Relaxed surfaces of Li3Sn4Se8 (R-3m)

Miller indices refer to the conventional cell with roughly a = 7.9 Å, c = 19.2 Å. A slab's termination, or an adsorbate's site, needn't be the most stable one. Unless it was free, the lattice is the bulk crystal's, which may come from another functional.

A (0001) slab (12 Li, 32 Se and 16 Sn atoms), relaxed in r2SCAN+rVV10:
60
Lattice="7.8576 0 0 0 13.6098 0 0 0 27.2247" pbc="T T F"
Li 5.931 3.483 7.622
Li 1.93 10.135 7.621
Li 3.984 13.547 7.684
Se 2.049 1.162 8.694
Se 5.828 1.234 8.662
Se 7.823 4.651 8.714
Se 7.853 11.243 8.729
Se 3.889 11.268 8.653
Se 3.944 4.531 8.767
Se 1.921 7.948 8.802
Se 5.903 7.952 8.809
Sn 5.898 5.682 10.306
Sn 1.942 12.482 10.284
Sn 0.03 2.329 10.381
Sn 3.927 2.285 10.361
Sn 3.924 9.029 10.375
Sn 7.842 9.07 10.378
Sn 1.947 5.654 10.477
Sn 5.909 12.488 10.484
Se 3.887 0.119 12.007
Se 5.817 3.447 11.972
Se 7.783 6.877 12.008
Se 5.938 10.129 12.02
Se 1.907 10.157 11.976
Se 2.075 3.348 12.063
Se 3.987 6.822 12.065
Se 0.056 13.586 12.096
Li 1.965 1.126 13.625
Li 5.894 1.142 13.6
Li 3.951 4.501 13.625
Li 1.96 7.935 13.59
Li 5.889 7.943 13.635
Li 0.022 11.377 13.6
Se 3.985 2.292 15.128
Se 7.816 2.149 15.218
Se 2.009 5.749 15.205
Se 5.835 5.721 15.249
Se 3.854 9.001 15.216
Se 0.059 9.056 15.16
Se 6.004 12.53 15.162
Se 1.888 12.431 15.252
Sn 1.981 3.39 16.741
Sn 5.876 10.224 16.748
Sn 3.913 6.808 16.847
Sn 7.853 6.85 16.849
Sn 3.958 13.549 16.844
Sn 5.871 3.396 16.941
Sn 1.969 10.196 16.919
Sn 7.856 13.593 16.864
Se 1.974 7.927 18.416
Se 5.849 7.93 18.422
Se 5.978 1.106 18.53
Se 3.924 4.635 18.496
Se 3.894 11.228 18.51
Se 0.015 11.347 18.458
Se 1.899 1.034 18.562
Se 7.818 4.61 18.572
Li 0.055 2.331 19.541
Li 5.859 5.743 19.604
Li 2.002 12.396 19.602

A (0001) slab (6 Li, 16 Se and 8 Sn atoms), relaxed in r2SCAN+rVV10 with the first 15 atoms held:
30
Lattice="7.8576 0 0 -3.9288 6.8049 0 0 0 25.6845" pbc="T T F"
Sn 0 2.268 10.376
Sn 3.929 2.268 10.376
Sn -1.964 5.671 10.376
Sn 1.964 5.671 10.376
Se 3.929 0.088 12.006
Se 2.04 3.359 12.006
Se 5.817 3.359 12.006
Se 0 0 12.072
Li 1.964 1.134 13.612
Li 5.893 1.134 13.612
Li 3.929 4.537 13.612
Se 0 2.181 15.219
Se 3.929 2.268 15.153
Se -2.04 5.715 15.219
Se 2.04 5.715 15.219
Li 3.929 0.008 7.616
Li 1.971 3.398 7.616
Li 5.886 3.398 7.616
Se 0 4.537 8.364
Se 2.037 1.176 8.615
Se 5.821 1.176 8.615
Se 3.929 4.453 8.615
Sn 0 0 16.846
Sn -1.962 3.404 16.866
Sn 1.962 3.404 16.866
Sn 0 6.802 16.866
Se 1.944 1.122 18.377
Se 5.914 1.122 18.377
Se 0 4.537 18.382
Se 3.929 4.56 18.377

A (01-12) slab (6 Li, 16 Se and 8 Sn atoms), relaxed in r2SCAN+rVV10 with the first 15 atoms held:
30
Lattice="7.8576 0 0 0 7.9039 0 0 0 22.7464" pbc="T T F"
Se 1.888 5.99 9.949
Se 5.969 5.99 9.949
Sn 0 0.046 9.991
Sn 3.929 0.046 9.991
Se 1.888 2.006 10.034
Se 5.969 2.006 10.034
Li 0 3.998 9.991
Se 0 0.129 12.712
Se 0 3.957 12.733
Se 3.929 0.133 12.822
Li 1.964 2.045 12.778
Li 5.893 2.045 12.778
Se 3.929 3.961 12.843
Sn 1.964 5.997 12.778
Sn 5.893 5.997 12.778
Se 3.929 4.137 7.22
Se 3.929 0.004 7.304
Sn 1.977 2.251 7.299
Sn 5.881 2.251 7.299
Se 0 4.174 7.326
Li 1.993 6.052 7.267
Li 5.864 6.052 7.267
Se 0 7.894 7.314
Sn 3.929 3.965 15.405
Sn 0 3.859 15.497
Li 3.929 0.063 15.55
Se 2.092 5.953 15.575
Se 5.765 5.953 15.575
Se 2.11 2.087 15.656
Se 5.748 2.087 15.656

A (10-14) slab (9 Li, 24 Se and 12 Sn atoms), relaxed in r2SCAN+rVV10:
45
Lattice="7.8576 0 0 0 11.1452 0 0 0 26.1355" pbc="T T F"
Se 1.941 5.647 7.178
Se 5.921 5.681 7.196
Sn 6.004 8.414 7.308
Li 1.953 3.214 7.458
Sn 3.883 5.721 8.99
Se 3.861 2.789 9.092
Se 0.055 2.904 9.119
Sn 0.05 5.684 9.084
Se 3.968 8.421 9.109
Se 0.037 8.322 9.202
Li 3.888 11.098 9.368
Li 5.902 8.412 10.856
Sn 1.968 2.88 11.048
Se 1.993 5.622 11.047
Se 5.911 5.657 10.999
Li 1.972 8.512 10.966
Se 2 0.123 11.085
Sn 5.889 2.869 11.134
Se 5.779 11.105 11.107
Se 3.811 8.518 13.044
Sn 3.902 0.098 13.068
Sn 7.802 0.098 13.068
Se 3.811 2.824 13.091
Se 0.108 2.985 13.064
Li 7.735 5.671 13.068
Se 0.108 8.356 13.072
Se 5.779 0.237 15.029
Sn 5.889 8.473 15.002
Se 2 0.073 15.051
Se 1.993 5.72 15.089
Se 5.911 5.684 15.137
Sn 1.968 8.461 15.087
Li 1.972 2.83 15.169
Li 5.902 2.929 15.279
Li 3.888 0.244 16.767
Se 0.037 3.02 16.933
Se 3.968 2.921 17.026
Se 0.055 8.437 17.016
Se 3.861 8.553 17.043
Sn 3.883 5.621 17.146
Sn 0.05 5.657 17.052
Li 1.953 8.127 18.677
Sn 6.004 2.928 18.827
Se 5.921 5.661 18.939
Se 1.941 5.694 18.958

A (01-15) slab (12 Li, 32 Se and 16 Sn atoms), relaxed in r2SCAN+rVV10 with the first 29 atoms held:
60
Lattice="7.8576 0 0 3.9288 13.0584 0 0 0 28.6463" pbc="T T F"
Se 2.04 5.329 11.388
Se 5.817 5.329 11.388
Se 3.929 11.808 11.39
Sn 1.964 0.619 12.199
Sn 5.893 0.619 12.199
Li 3.929 7.148 12.199
Se 3.929 2.488 13.009
Se 5.817 8.968 13.011
Se 9.898 8.968 13.011
Se 7.858 2.445 13.11
Li 1.964 4.193 13.886
Li 5.893 4.193 13.886
Sn 3.929 10.722 13.886
Sn 7.858 10.722 13.886
Se 3.929 5.941 14.661
Se 7.858 5.898 14.762
Se 5.817 12.477 14.761
Se 9.898 12.477 14.761
Li 7.858 1.238 15.572
Sn 5.893 7.767 15.572
Sn 9.822 7.767 15.572
Se 1.888 3.057 16.383
Se 5.969 3.057 16.383
Se 3.929 9.636 16.382
Se 7.858 9.593 16.483
Sn 3.929 4.812 17.258
Sn 7.858 4.812 17.258
Li 5.893 11.341 17.258
Li 9.822 11.341 17.258
Li 1.938 3.323 7.586
Li 5.92 3.323 7.586
Se 7.858 4.716 7.908
Se 3.929 4.641 7.995
Sn 5.91 6.832 8.995
Sn 9.805 6.832 8.995
Li 3.929 0.151 9.23
Se 7.858 8.675 9.519
Se 2.045 1.763 9.569
Se 5.812 1.763 9.569
Se 3.929 8.529 9.882
Sn 7.858 3.646 10.438
Sn 3.929 3.588 10.451
Li 5.924 10.007 10.624
Li 9.791 10.007 10.624
Se 7.858 11.785 11.254
Se 3.929 0.262 17.86
Se 7.858 0.17 18.057
Se 5.951 6.539 18.095
Se 9.765 6.539 18.095
Li 7.858 8.484 18.925
Sn 1.972 1.976 18.968
Sn 5.885 1.976 18.968
Se 3.929 3.687 19.726
Se 7.858 3.669 19.73
Se 6.041 10.27 19.73
Se 9.674 10.27 19.73
Sn 7.858 12.085 20.168
Sn 3.929 11.958 20.481
Se 2.114 0.7 21.308
Se 5.744 0.7 21.308

A (10-11) slab (12 Li, 32 Se and 16 Sn atoms), relaxed in r2SCAN+rVV10 with the first 22 atoms held:
60
Lattice="7.9039 0 0 -0.0923 13.6363 0 0 0 27.1239" pbc="T T F"
Se 4.035 0.04 11.919
Se 7.863 0.023 11.931
Se 5.912 3.317 11.919
Se 1.992 3.387 11.87
Se 3.865 6.841 11.931
Se 0.037 6.858 11.919
Se 1.914 10.135 11.919
Se 5.898 10.205 11.87
Sn 1.999 1.119 13.562
Li 5.951 1.119 13.562
Sn 3.952 4.528 13.562
Li 1.953 7.937 13.562
Sn 5.905 7.937 13.562
Sn -0.046 11.346 13.562
Se 4.039 2.214 15.193
Se 7.867 2.197 15.205
Se 1.992 5.738 15.205
Se 0.041 9.032 15.193
Se 3.869 9.015 15.205
Se 5.898 12.557 15.205
Se 5.912 5.669 15.254
Se 1.914 12.487 15.254
Sn 0.008 6.859 7.234
Sn 4.011 13.553 7.261
Li 1.881 3.447 7.856
Se 2.061 1.095 8.741
Se 7.772 4.587 8.703
Se 5.884 1.166 8.824
Se 3.919 4.508 8.849
Se 5.919 7.917 8.796
Se 1.841 7.977 8.816
Se 3.839 11.398 8.827
Se 7.821 11.356 8.867
Li 3.865 9.094 10.048
Li 1.903 5.691 10.053
Li 5.846 12.501 10.061
Li 7.851 2.263 10.191
Sn 4.005 2.27 10.315
Sn 5.894 5.656 10.343
Sn -0.028 9.122 10.294
Sn 1.891 12.363 10.304
Sn 0.06 0.004 16.844
Sn 1.947 3.269 16.785
Sn 3.942 6.847 16.796
Sn 5.848 10.222 16.813
Li 5.989 3.311 16.943
Li 0.037 6.774 17.047
Li 1.968 10.206 17.073
Li 3.922 13.584 17.092
Se 2.021 1.084 18.271
Se 6.036 1.064 18.305
Se 2.034 7.884 18.3
Se 5.909 7.909 18.262
Se 3.982 11.289 18.318
Se 7.807 11.353 18.338
Se 0.118 4.465 18.403
Se 3.928 4.564 18.375
Li 6.033 5.628 19.268
Sn 1.959 5.748 19.887
Sn 5.804 12.522 19.863

A (11-23) slab (12 Li, 32 Se and 16 Sn atoms), relaxed in r2SCAN+rVV10 with the first 29 atoms held:
60
Lattice="7.9039 0 0 3.9058 13.0373 0 0 0 29.3932" pbc="T T F"
Se 7.771 7.144 11.379
Se 3.943 7.152 11.397
Sn 1.907 5.349 12.178
Li 5.859 5.349 12.178
Sn 3.86 11.867 12.178
Se 7.775 3.545 12.958
Se 3.947 3.553 12.977
Se 5.82 10.004 13.011
Se 9.803 10.041 13.088
Sn 1.907 1.797 13.857
Li 5.859 1.797 13.857
Sn 3.86 8.315 13.857
Li 7.812 8.315 13.857
Se 5.82 6.59 14.626
Se 7.771 0.04 14.737
Se 9.803 6.626 14.703
Se 3.943 0.049 14.756
Sn 3.86 4.763 15.536
Sn 5.813 11.282 15.536
Li 9.765 11.282 15.536
Se 3.777 9.478 16.317
Se 7.852 9.487 16.335
Se 1.899 2.937 16.447
Se 5.82 2.901 16.37
Sn 3.86 1.212 17.215
Li 7.812 1.212 17.215
Sn 5.813 7.73 17.215
Li 9.765 7.73 17.215
Se 9.726 12.524 17.984
Sn 5.807 2.91 7.303
Li 2.003 2.685 7.68
Se 3.88 1.089 7.903
Se 7.883 1.28 8.005
Sn 9.624 12.277 8.86
Li 5.899 12.462 8.957
Se 7.664 10.518 9.597
Se 5.877 4.018 9.741
Se 1.903 4.089 9.76
Se 4.046 10.645 9.808
Li 3.88 2.455 10.23
Sn 7.845 2.441 10.467
Li 5.872 8.869 10.522
Sn 9.586 8.948 10.601
Se 1.849 0.612 11.349
Se 5.961 0.56 11.319
Se 7.724 5.853 17.788
Se 5.76 12.549 17.917
Se 3.896 5.921 18.012
Sn 5.769 3.954 18.938
Sn 7.971 10.739 18.857
Li 1.906 4.038 19.178
Se 3.812 2.396 19.632
Se 7.802 2.48 19.637
Se 5.795 8.649 19.735
Se 9.765 8.753 19.661
Sn 7.88 7.004 20.118
Li 3.753 7.057 20.501
Se 5.922 5.361 21.251
Se 1.71 5.57 21.408
Sn 7.856 3.593 22.08

A (02-21) slab (12 Li, 32 Se and 16 Sn atoms), relaxed in r2SCAN+rVV10 with the first 29 atoms held:
60
Lattice="7.8576 0 0 -3.9288 13.1419 0 0 0 29.3613" pbc="T T F"
Se 0 1.176 11.414
Li 0 5.984 12.167
Li -1.964 12.555 12.167
Li 1.964 12.555 12.167
Se 0 10.792 12.92
Se 3.929 10.842 13.018
Se 1.888 4.198 13.05
Se 5.969 4.198 13.05
Sn 0 2.405 13.843
Sn 3.929 2.405 13.843
Sn -1.964 8.976 13.843
Sn 1.964 8.976 13.843
Se 1.888 0.611 14.635
Se 5.969 0.611 14.635
Se 0 7.109 14.667
Se 3.929 7.159 14.765
Li 1.964 5.396 15.518
Li 5.893 5.396 15.518
Li 3.929 11.967 15.518
Se 0 3.633 16.272
Se 3.929 3.684 16.37
Se -2.04 10.182 16.402
Se 2.04 10.182 16.402
Sn 1.964 1.817 17.194
Sn 5.893 1.817 17.194
Sn 0 8.388 17.194
Sn 3.929 8.388 17.194
Se 2.04 6.595 17.987
Se 5.817 6.595 17.987
Sn 1.953 9.904 7.234
Se 3.921 8.291 8.139
Se 0.033 8.27 8.165
Li 5.865 6.599 8.878
Li 2.012 6.711 8.947
Se 4.012 4.704 9.465
Se -0.025 4.876 9.666
Se 1.962 11.262 9.652
Se -1.945 11.33 9.798
Sn 4 9.626 10.403
Sn 1.999 3.165 10.499
Sn -0.063 9.583 10.456
Sn 5.906 3.184 10.567
Se 3.993 1.206 11.41
Se -1.965 7.804 11.351
Se 1.94 7.872 11.397
Se 0.001 13.084 17.811
Se -0.014 0.125 18.09
Li 3.821 4.751 18.798
Li -1.959 11.135 19.178
Li 1.99 11.166 19.16
Se 2.121 2.961 19.608
Se 5.689 2.983 19.599
Se 3.95 9.535 19.599
Se -0.025 9.426 19.715
Sn 3.921 0.976 20.225
Sn -2.049 7.816 20.459
Sn -0.01 1.26 20.742
Se 1.828 12.607 21.326
Se -1.838 12.629 21.356
Li 0.009 10.99 21.664

A (11-26) slab (15 Li, 40 Se and 20 Sn atoms), relaxed in r2SCAN+rVV10 with the first 22 atoms held:
75
Lattice="11.1452 0 0 -5.5398 12.4313 0 0 0 26.7873" pbc="T T F"
Se 2.623 7.425 12.136
Se -0.157 1.124 12.154
Sn 2.672 1.191 12.193
Li 8.244 1.191 12.193
Se 5.5 1.258 12.232
Sn -0.098 7.406 12.193
Se -2.82 7.387 12.25
Se 5.5 4.838 13.433
Sn 2.672 4.916 13.442
Li 8.244 4.916 13.442
Sn -0.098 11.131 13.442
Li 5.474 11.131 13.442
Se 2.733 11.151 13.382
Se -0.157 4.993 13.451
Se -2.93 11.111 13.502
Se 8.163 2.444 14.634
Se 2.72 2.406 14.748
Sn 5.442 2.425 14.691
Li -2.901 8.641 14.691
Se -0.157 8.574 14.652
Sn 2.672 8.641 14.691
Se 5.5 8.708 14.73
Se 3.068 5.002 6.901
Se 7.668 5.14 6.995
Se 5.356 11.419 7.167
Sn 2.619 11.243 7.343
Li -3.327 10.99 7.495
Sn 5.31 4.693 7.862
Sn 8.14 2.438 8.264
Li 2.7 2.852 8.291
Sn 5.311 8.63 8.28
Se 2.513 8.787 8.389
Se -2.617 8.802 8.45
Se 0.104 2.467 8.561
Se 5.368 2.285 8.705
Li -0.048 8.526 8.662
Li 2.608 6.202 9.142
Sn 8.181 6.207 9.58
Se -2.906 12.342 9.638
Sn 11.043 0.018 9.659
Se 0.003 6.151 9.781
Se 2.817 12.345 9.816
Se 5.361 6.162 10.018
Se 8.33 3.563 10.83
Li 2.702 9.852 10.755
Se 5.524 9.92 10.763
Sn -0.086 3.652 10.935
Sn -2.849 9.892 10.921
Li 5.507 3.625 10.966
Se 2.672 3.728 10.96
Se -0.072 9.849 10.958
Se 5.396 0.008 15.911
Se 2.598 6.095 15.937
Se 5.45 12.339 15.878
Li -0.171 6.286 16.033
Sn 2.65 12.294 15.997
Sn 5.427 6.201 16.052
Se 8.259 5.991 16.179
Li -2.772 12.33 16.35
Li 2.072 3.611 17.035
Se -2.967 9.786 17.048
Sn 8.213 3.399 17.083
Se 2.74 9.875 17.125
Se 5.492 3.637 17.194
Sn 5.545 9.818 17.296
Se -0.454 3.49 18.067
Sn 0.212 0.964 18.255
Li 5.282 1.13 18.29
Se 0.107 7.142 18.318
Se 7.936 1.095 18.372
Se 2.666 1.559 18.384
Se 5.176 7.435 18.424
Li 2.55 7.566 18.372
Sn -2.418 7.55 18.581
Se 5.328 11.257 19.536

A (20-25) slab (15 Li, 40 Se and 20 Sn atoms), relaxed in r2SCAN+rVV10 with the first 27 atoms held:
75
Lattice="7.8576 0 0 -3.9288 17.2103 0 0 0 27.0757" pbc="T T F"
Se -2.04 14.172 11.593
Se 2.04 14.172 11.593
Se 3.929 5.481 11.692
Se 0 5.588 11.67
Sn 0 2.818 12.258
Sn 3.929 2.818 12.258
Sn -1.964 11.423 12.258
Sn 1.964 11.423 12.258
Se 0 0.047 12.847
Se 3.929 0.155 12.824
Se -1.888 8.674 12.923
Se 1.888 8.674 12.923
Li 1.964 5.999 13.538
Li 5.893 5.999 13.538
Li 3.929 14.604 13.538
Se 2.04 3.325 14.152
Se 5.817 3.325 14.152
Se 3.929 11.951 14.229
Se 0 11.843 14.251
Sn 1.964 0.576 14.817
Sn 5.893 0.576 14.817
Sn 0 9.181 14.817
Sn 3.929 9.181 14.817
Se 3.929 6.41 15.406
Se 0 6.518 15.384
Se -2.04 15.036 15.483
Se 2.04 15.036 15.483
Sn -2.036 15.95 7.248
Sn 3.906 7.304 7.267
Se -1.961 13.265 7.843
Se 3.942 4.607 7.903
Se 1.963 13.107 7.894
Se 0.062 4.421 8.013
Li 3.99 1.838 8.656
Li 1.933 10.619 8.689
Se 6.095 7.662 8.772
Li -1.995 10.149 8.906
Se -0.047 16.408 9.042
Se 3.904 16.316 9.082
Se 2.176 7.786 9.255
Sn 5.987 5.135 9.633
Sn 3.888 13.742 9.644
Sn 0.054 13.761 9.631
Sn 1.929 5.178 9.663
Se -0.049 10.965 10.292
Se 3.964 11.06 10.256
Se 2.068 2.439 10.38
Se 5.814 2.404 10.392
Li 0 8.242 10.759
Li -1.998 16.821 10.758
Li 1.968 16.863 10.822
Li 1.97 12.356 16.247
Li -1.991 12.387 16.328
Li 3.951 3.791 16.353
Se -1.926 9.566 16.69
Se 1.94 9.599 16.678
Se 0.062 0.94 16.787
Se 3.862 1.008 16.794
Sn 1.928 6.844 17.429
Sn 5.974 6.809 17.435
Sn 0.068 15.451 17.445
Sn 3.895 15.467 17.423
Se 5.915 4.208 18.018
Se 1.999 4.25 18.038
Se -0.037 12.804 18.033
Se 3.913 12.899 18.007
Li 5.934 1.429 18.343
Li 1.897 1.702 18.314
Li 0.059 9.998 18.447
Se 3.958 7.362 19.157
Se 0.02 7.491 19.16
Se -1.95 15.964 19.225
Se 1.982 16.137 19.167
Sn 3.971 4.703 19.817
Sn -2.015 13.27 19.83
